Relaxed structures from a DFT study of C2H4 adsorbed on Ru(10-15)

They can include metastable forms and reference structures, such as a clean host or a free molecule. Learned potentials proposed many of the starting structures, and made any amorphous part.

A slab (C2H4Ru80), relaxed in rev-vdW-DF2 with the first 40 atoms held:
86
Lattice="12.5651 0 0 -1.1695 10.7792 0 0 0 22.5" pbc="T T F"
Ru 6.883 0.747 6
Ru 6.591 3.442 6
Ru 6.299 6.136 6
Ru 6.006 8.831 6
Ru 0.308 0.034 6.134
Ru 0.016 2.728 6.134
Ru -0.276 5.423 6.134
Ru -0.569 8.118 6.134
Ru 4.544 1.856 6.804
Ru 4.252 4.551 6.804
Ru 3.96 7.246 6.804
Ru 3.667 9.941 6.804
Ru 10.535 1.143 6.937
Ru 10.242 3.838 6.937
Ru 9.95 6.533 6.937
Ru 9.657 9.227 6.937
Ru 2.498 0.271 7.607
Ru 2.205 2.966 7.607
Ru 1.913 5.661 7.607
Ru 1.621 8.355 7.607
Ru 8.196 2.252 7.741
Ru 7.903 4.947 7.741
Ru 7.611 7.642 7.741
Ru 7.318 10.337 7.741
Ru 0.159 1.381 8.411
Ru -0.134 4.075 8.411
Ru -0.426 6.77 8.411
Ru -0.718 9.465 8.411
Ru 6.149 0.667 8.544
Ru 5.857 3.362 8.544
Ru 5.564 6.057 8.544
Ru 5.272 8.752 8.544
Ru 10.385 2.49 9.214
Ru 10.092 5.185 9.214
Ru 9.8 7.88 9.214
Ru 9.508 10.574 9.214
Ru 3.81 1.777 9.348
Ru 3.518 4.471 9.348
Ru 3.225 7.166 9.348
Ru 2.933 9.861 9.348
Ru 8.346 0.906 10.012
Ru 8.05 3.6 10.013
Ru 7.763 6.298 10.014
Ru 7.472 8.993 10.008
Ru 1.766 0.19 10.111
Ru 1.469 2.885 10.108
Ru 1.182 5.584 10.11
Ru 0.892 8.275 10.113
Ru 6 2.017 10.793
Ru 5.705 4.716 10.782
Ru 5.418 7.403 10.79
Ru 5.123 10.102 10.793
Ru 11.968 1.297 10.934
Ru 11.675 3.993 10.934
Ru 11.384 6.689 10.935
Ru 11.093 9.384 10.934
Ru 3.93 0.427 11.647
Ru 3.618 3.11 11.609
Ru 9.623 2.41 11.744
Ru 9.33 5.1 11.744
Ru 3.352 5.803 11.651
Ru 9.043 7.797 11.744
Ru 3.052 8.51 11.662
Ru 8.752 10.493 11.743
Ru 1.575 1.532 12.321
Ru 1.29 4.227 12.316
Ru 0.99 6.921 12.326
Ru 0.706 9.617 12.325
Ru 7.545 0.828 12.471
Ru 7.277 3.524 12.457
Ru 6.977 6.224 12.469
Ru 6.673 8.911 12.467
Ru 11.889 2.653 13.079
Ru 11.596 5.346 13.08
Ru 11.304 8.043 13.079
Ru 11.01 10.737 13.078
Ru 4.744 7.345 13.225
Ru 4.447 10.026 13.227
Ru 5.303 1.912 13.259
Ru 4.984 4.643 13.285
C 4.928 3.296 15.053
H 5.639 2.435 15.241
H 3.898 3.067 15.349
C 5.456 4.603 15.371
H 6.525 4.708 15.572
H 4.82 5.291 15.936

A slab (C2H4Ru80), relaxed in rev-vdW-DF2 with the first 40 atoms held:
86
Lattice="12.5651 0 0 -1.1695 10.7792 0 0 0 22.5" pbc="T T F"
Ru 6.883 0.747 6
Ru 6.591 3.442 6
Ru 6.299 6.136 6
Ru 6.006 8.831 6
Ru 0.308 0.034 6.134
Ru 0.016 2.728 6.134
Ru -0.276 5.423 6.134
Ru -0.569 8.118 6.134
Ru 4.544 1.856 6.804
Ru 4.252 4.551 6.804
Ru 3.96 7.246 6.804
Ru 3.667 9.941 6.804
Ru 10.535 1.143 6.937
Ru 10.242 3.838 6.937
Ru 9.95 6.533 6.937
Ru 9.657 9.227 6.937
Ru 2.498 0.271 7.607
Ru 2.205 2.966 7.607
Ru 1.913 5.661 7.607
Ru 1.621 8.355 7.607
Ru 8.196 2.252 7.741
Ru 7.903 4.947 7.741
Ru 7.611 7.642 7.741
Ru 7.318 10.337 7.741
Ru 0.159 1.381 8.411
Ru -0.134 4.075 8.411
Ru -0.426 6.77 8.411
Ru -0.718 9.465 8.411
Ru 6.149 0.667 8.544
Ru 5.857 3.362 8.544
Ru 5.564 6.057 8.544
Ru 5.272 8.752 8.544
Ru 10.385 2.49 9.214
Ru 10.092 5.185 9.214
Ru 9.8 7.88 9.214
Ru 9.508 10.574 9.214
Ru 3.81 1.777 9.348
Ru 3.518 4.471 9.348
Ru 3.225 7.166 9.348
Ru 2.933 9.861 9.348
Ru 8.347 0.908 10.009
Ru 8.056 3.601 10.009
Ru 7.765 6.294 10.009
Ru 7.471 8.987 10.007
Ru 1.763 0.193 10.114
Ru 1.475 2.882 10.122
Ru 1.182 5.582 10.116
Ru 0.891 8.272 10.113
Ru 6.003 2.015 10.794
Ru 5.709 4.71 10.795
Ru 5.419 7.405 10.796
Ru 5.126 10.1 10.795
Ru 11.973 1.303 10.928
Ru 11.673 3.998 10.94
Ru 11.389 6.689 10.935
Ru 11.098 9.384 10.951
Ru 3.927 0.426 11.648
Ru 3.631 3.122 11.646
Ru 3.342 5.814 11.647
Ru 3.057 8.507 11.641
Ru 9.629 2.406 11.735
Ru 9.335 5.106 11.741
Ru 9.049 7.797 11.725
Ru 8.751 10.499 11.725
Ru 1.566 1.523 12.334
Ru 1.279 4.229 12.327
Ru 0.993 6.931 12.325
Ru 0.746 9.612 12.314
Ru 7.549 0.821 12.47
Ru 7.257 3.515 12.471
Ru 6.964 6.21 12.47
Ru 6.674 8.907 12.47
Ru 11.867 2.663 13.082
Ru 11.59 5.358 13.084
Ru 11.329 8.049 13.117
Ru 11.04 10.732 13.142
Ru 5.32 1.941 13.229
Ru 5.028 4.635 13.23
Ru 4.741 7.33 13.231
Ru 4.448 10.025 13.229
H 10.689 8.421 15.036
C 11.109 9.473 14.982
H 9.073 10.29 14.961
C 10.136 10.529 15.058
H -0.518 9.568 15.534
H 11.52 0.623 15.684

A slab (C2H4Ru80), relaxed in rev-vdW-DF2 with the first 40 atoms held:
86
Lattice="12.5651 0 0 -1.1695 10.7792 0 0 0 22.5" pbc="T T F"
Ru 6.883 0.747 6
Ru 6.591 3.442 6
Ru 6.299 6.136 6
Ru 6.006 8.831 6
Ru 0.308 0.034 6.134
Ru 0.016 2.728 6.134
Ru -0.276 5.423 6.134
Ru -0.569 8.118 6.134
Ru 4.544 1.856 6.804
Ru 4.252 4.551 6.804
Ru 3.96 7.246 6.804
Ru 3.667 9.941 6.804
Ru 10.535 1.143 6.937
Ru 10.242 3.838 6.937
Ru 9.95 6.533 6.937
Ru 9.657 9.227 6.937
Ru 2.498 0.271 7.607
Ru 2.205 2.966 7.607
Ru 1.913 5.661 7.607
Ru 1.621 8.355 7.607
Ru 8.196 2.252 7.741
Ru 7.903 4.947 7.741
Ru 7.611 7.642 7.741
Ru 7.318 10.337 7.741
Ru 0.159 1.381 8.411
Ru -0.134 4.075 8.411
Ru -0.426 6.77 8.411
Ru -0.718 9.465 8.411
Ru 6.149 0.667 8.544
Ru 5.857 3.362 8.544
Ru 5.564 6.057 8.544
Ru 5.272 8.752 8.544
Ru 10.385 2.49 9.214
Ru 10.092 5.185 9.214
Ru 9.8 7.88 9.214
Ru 9.508 10.574 9.214
Ru 3.81 1.777 9.348
Ru 3.518 4.471 9.348
Ru 3.225 7.166 9.348
Ru 2.933 9.861 9.348
Ru 8.348 0.907 10.008
Ru 8.055 3.599 10.009
Ru 7.763 6.299 10.007
Ru 7.472 8.992 10.009
Ru 1.767 0.19 10.116
Ru 1.474 2.89 10.122
Ru 1.179 5.578 10.115
Ru 0.891 8.279 10.113
Ru 6.002 2.017 10.796
Ru 5.711 4.71 10.794
Ru 5.418 7.404 10.795
Ru 5.125 10.1 10.794
Ru 11.966 1.294 10.939
Ru 11.682 3.991 10.929
Ru 11.096 9.384 10.934
Ru 11.389 6.689 10.952
Ru 3.926 0.427 11.645
Ru 3.631 3.12 11.647
Ru 3.343 5.814 11.646
Ru 3.056 8.516 11.642
Ru 9.629 2.411 11.736
Ru 9.337 5.096 11.725
Ru 9.049 7.799 11.724
Ru 8.75 10.489 11.742
Ru 1.571 1.531 12.327
Ru 1.273 4.235 12.334
Ru 1.036 6.939 12.315
Ru 0.703 9.61 12.324
Ru 7.55 0.82 12.47
Ru 7.256 3.516 12.47
Ru 6.966 6.209 12.471
Ru 6.671 8.905 12.47
Ru 11.87 2.639 13.081
Ru 11.626 5.359 13.142
Ru 11.329 8.044 13.119
Ru 11.007 10.728 13.084
Ru 5.32 1.941 13.23
Ru 5.031 4.637 13.229
Ru 4.739 7.332 13.229
Ru 4.446 10.027 13.231
H 9.613 5.358 14.965
C 11.415 6.61 14.981
H 10.768 7.54 15.033
C 10.703 5.363 15.06
H -0.216 6.727 15.535
H 11.11 4.563 15.688

A slab (C2H4Ru80), relaxed in rev-vdW-DF2 with the first 40 atoms held:
86
Lattice="12.5651 0 0 -1.1695 10.7792 0 0 0 22.5" pbc="T T F"
Ru 6.883 0.747 6
Ru 6.591 3.442 6
Ru 6.299 6.136 6
Ru 6.006 8.831 6
Ru 0.308 0.034 6.134
Ru 0.016 2.728 6.134
Ru -0.276 5.423 6.134
Ru -0.569 8.118 6.134
Ru 4.544 1.856 6.804
Ru 4.252 4.551 6.804
Ru 3.96 7.246 6.804
Ru 3.667 9.941 6.804
Ru 10.535 1.143 6.937
Ru 10.242 3.838 6.937
Ru 9.95 6.533 6.937
Ru 9.657 9.227 6.937
Ru 2.498 0.271 7.607
Ru 2.205 2.966 7.607
Ru 1.913 5.661 7.607
Ru 1.621 8.355 7.607
Ru 8.196 2.252 7.741
Ru 7.903 4.947 7.741
Ru 7.611 7.642 7.741
Ru 7.318 10.337 7.741
Ru 0.159 1.381 8.411
Ru -0.134 4.075 8.411
Ru -0.426 6.77 8.411
Ru -0.718 9.465 8.411
Ru 6.149 0.667 8.544
Ru 5.857 3.362 8.544
Ru 5.564 6.057 8.544
Ru 5.272 8.752 8.544
Ru 10.385 2.49 9.214
Ru 10.092 5.185 9.214
Ru 9.8 7.88 9.214
Ru 9.508 10.574 9.214
Ru 3.81 1.777 9.348
Ru 3.518 4.471 9.348
Ru 3.225 7.166 9.348
Ru 2.933 9.861 9.348
Ru 8.347 0.908 10.009
Ru 8.056 3.601 10.009
Ru 7.764 6.294 10.009
Ru 7.471 8.987 10.007
Ru 1.763 0.193 10.114
Ru 1.475 2.882 10.122
Ru 1.182 5.582 10.116
Ru 0.891 8.272 10.114
Ru 6.003 2.015 10.794
Ru 5.709 4.71 10.795
Ru 5.419 7.405 10.796
Ru 5.125 10.1 10.795
Ru 11.973 1.303 10.928
Ru 11.673 3.998 10.94
Ru 11.389 6.689 10.936
Ru 11.097 9.384 10.951
Ru 3.927 0.426 11.648
Ru 3.63 3.122 11.646
Ru 3.342 5.814 11.647
Ru 3.057 8.506 11.64
Ru 9.629 2.406 11.735
Ru 9.334 5.107 11.742
Ru 9.048 7.797 11.724
Ru 8.751 10.499 11.726
Ru 1.567 1.523 12.334
Ru 1.279 4.229 12.326
Ru 0.993 6.931 12.325
Ru 0.746 9.612 12.314
Ru 7.549 0.821 12.47
Ru 7.257 3.515 12.471
Ru 6.964 6.21 12.47
Ru 6.674 8.907 12.47
Ru 11.868 2.663 13.082
Ru 11.59 5.357 13.085
Ru 11.329 8.048 13.117
Ru 11.041 10.731 13.142
Ru 5.32 1.941 13.229
Ru 5.028 4.635 13.23
Ru 4.741 7.33 13.231
Ru 4.448 10.025 13.229
H 10.722 8.422 15.04
C 11.131 9.48 14.983
H 9.088 10.276 14.972
C 10.149 10.526 15.065
H -0.494 9.582 15.529
H 11.53 0.624 15.686

A slab (C2H4Ru80), relaxed in rev-vdW-DF2 with the first 40 atoms held:
86
Lattice="12.5651 0 0 -1.1695 10.7792 0 0 0 22.5" pbc="T T F"
Ru 6.883 0.747 6
Ru 6.591 3.442 6
Ru 6.299 6.136 6
Ru 6.006 8.831 6
Ru 0.308 0.034 6.134
Ru 0.016 2.728 6.134
Ru -0.276 5.423 6.134
Ru -0.569 8.118 6.134
Ru 4.544 1.856 6.804
Ru 4.252 4.551 6.804
Ru 3.96 7.246 6.804
Ru 3.667 9.941 6.804
Ru 10.535 1.143 6.937
Ru 10.242 3.838 6.937
Ru 9.95 6.533 6.937
Ru 9.657 9.227 6.937
Ru 2.498 0.271 7.607
Ru 2.205 2.966 7.607
Ru 1.913 5.661 7.607
Ru 1.621 8.355 7.607
Ru 8.196 2.252 7.741
Ru 7.903 4.947 7.741
Ru 7.611 7.642 7.741
Ru 7.318 10.337 7.741
Ru 0.159 1.381 8.411
Ru -0.134 4.075 8.411
Ru -0.426 6.77 8.411
Ru -0.718 9.465 8.411
Ru 6.149 0.667 8.544
Ru 5.857 3.362 8.544
Ru 5.564 6.057 8.544
Ru 5.272 8.752 8.544
Ru 10.385 2.49 9.214
Ru 10.092 5.185 9.214
Ru 9.8 7.88 9.214
Ru 9.508 10.574 9.214
Ru 3.81 1.777 9.348
Ru 3.518 4.471 9.348
Ru 3.225 7.166 9.348
Ru 2.933 9.861 9.348
Ru 8.346 0.908 10.008
Ru 8.057 3.601 10.01
Ru 7.763 6.293 10.007
Ru 7.472 8.992 10.01
Ru 1.762 0.193 10.115
Ru 1.474 2.887 10.118
Ru 1.183 5.584 10.116
Ru 0.891 8.28 10.119
Ru 6.005 2.016 10.794
Ru 5.71 4.711 10.796
Ru 5.418 7.406 10.795
Ru 5.125 10.1 10.796
Ru 11.969 1.299 10.935
Ru 11.673 3.999 10.945
Ru 11.386 6.682 10.938
Ru 11.101 9.371 10.925
Ru 3.925 0.425 11.649
Ru 3.633 3.122 11.645
Ru 3.342 5.815 11.645
Ru 3.047 8.511 11.648
Ru 9.633 2.405 11.741
Ru 9.334 5.108 11.743
Ru 9.039 7.797 11.723
Ru 8.754 10.488 11.725
Ru 1.584 1.548 12.32
Ru 1.284 4.23 12.324
Ru 0.988 6.924 12.327
Ru 0.723 9.625 12.315
Ru 7.552 0.82 12.471
Ru 7.257 3.517 12.472
Ru 6.965 6.212 12.47
Ru 6.67 8.905 12.471
Ru 11.894 2.662 13.086
Ru 11.6 5.352 13.089
Ru 11.307 8.047 13.109
Ru 10.998 10.727 13.136
Ru 5.32 1.941 13.229
Ru 5.029 4.636 13.231
Ru 4.736 7.331 13.229
Ru 4.446 10.027 13.231
C 10.726 9.402 14.907
H 11.382 8.494 15.106
H 9.676 9.228 15.156
C 11.328 10.661 15.258
H -0.174 10.699 15.506
H 11.881 0.626 15.774
